Relaxed point defects in Li9Zn7N8 (F-43m)

Each is one defect in a periodic cell, named by the atoms that it adds and removes. Nearby atoms may have rearranged, and its site needn't be the most stable one. Unless it was free, the lattice is the bulk crystal's, which may come from another functional.

One N vacancy (Li36N31Zn28), relaxed in r2SCAN:
95
Lattice="0 9.6893 0 -9.6893 0 0 0 0 9.6893" pbc="T T T"
Li -7.373 0.01 0.01
Zn -4.863 0.011 0.011
Li -9.679 2.316 0.01
Zn -7.265 2.425 0.029
Zn -9.679 4.826 0.011
Zn -2.429 7.26 0.033
Li -2.535 4.844 0.077
Li -4.845 7.154 0.077
N -8.466 1.223 1.223
N -3.632 1.213 1.213
N -6.059 3.631 1.216
N -1.223 3.642 1.219
N -8.477 6.057 1.213
N -3.624 6.065 1.224
N -6.048 8.467 1.219
N -1.23 8.46 1.216
Li -4.837 4.852 2.243
Li -9.679 0.01 2.316
Zn -7.265 0.029 2.425
Zn -9.661 2.425 2.425
Li -7.275 2.414 2.414
Zn -4.893 2.41 2.41
Li -2.422 2.428 2.428
Zn -7.279 4.797 2.41
Zn -2.427 4.88 2.421
Li -7.261 7.267 2.428
Zn -4.809 7.262 2.421
Li -2.432 7.258 2.352
Zn -0.015 7.285 2.409
Zn -2.404 9.675 2.409
Li -0.003 4.846 2.514
Li -4.844 9.686 2.514
N -6.059 1.216 3.631
N -1.223 1.219 3.642
N -8.474 3.631 3.631
N -1.233 6.069 3.643
N -8.47 8.467 3.642
N -3.62 8.456 3.643
N -3.624 3.658 3.658
N -6.031 6.065 3.658
Zn -5.05 4.639 4.639
Zn -2.227 7.462 4.635
Zn -9.679 0.011 4.826
Li -2.535 0.077 4.844
Zn -7.279 2.41 4.797
Li -0.003 2.514 4.846
Li -2.262 4.788 4.788
Li -0.003 4.847 4.847
Li -9.612 7.154 4.844
Li -4.902 7.428 4.788
Li -7.176 9.686 4.846
Li -4.842 9.686 4.847
Li -4.837 2.243 4.852
Zn -2.427 2.421 4.88
Li -7.446 4.852 4.852
Zn -7.269 7.262 4.88
N -8.477 1.213 6.057
N -3.624 1.224 6.065
N -1.233 3.643 6.069
N -6.031 3.658 6.065
N -8.465 6.065 6.065
N -6.047 8.456 6.069
N -1.235 8.454 6.058
Li -4.845 0.077 7.154
Li -9.612 4.844 7.154
Zn -2.429 0.033 7.26
Li -7.261 2.428 7.267
Zn -4.809 2.421 7.262
Li -2.432 2.352 7.258
Zn -0.015 2.409 7.285
Zn -7.269 4.88 7.262
Zn -9.657 7.26 7.26
Li -7.337 7.258 7.258
Li -2.361 7.328 7.328
Zn -7.281 9.675 7.285
Li -4.902 4.788 7.428
Li -0.005 9.684 7.361
Zn -2.227 4.635 7.462
Zn -5.054 7.462 7.462
N -6.048 1.219 8.467
N -1.23 1.216 8.46
N -8.47 3.642 8.467
N -3.62 3.643 8.456
N -6.047 6.069 8.456
N -1.235 6.058 8.454
N -8.473 8.46 8.46
N -3.631 8.454 8.454
Zn -2.404 2.409 9.675
Li -4.844 2.514 9.686
Li -7.176 4.846 9.686
Li -4.842 4.847 9.686
Zn -7.281 7.285 9.675
Li -0.005 7.361 9.684
Li -2.328 9.684 9.684
Li -0.004 9.685 9.685
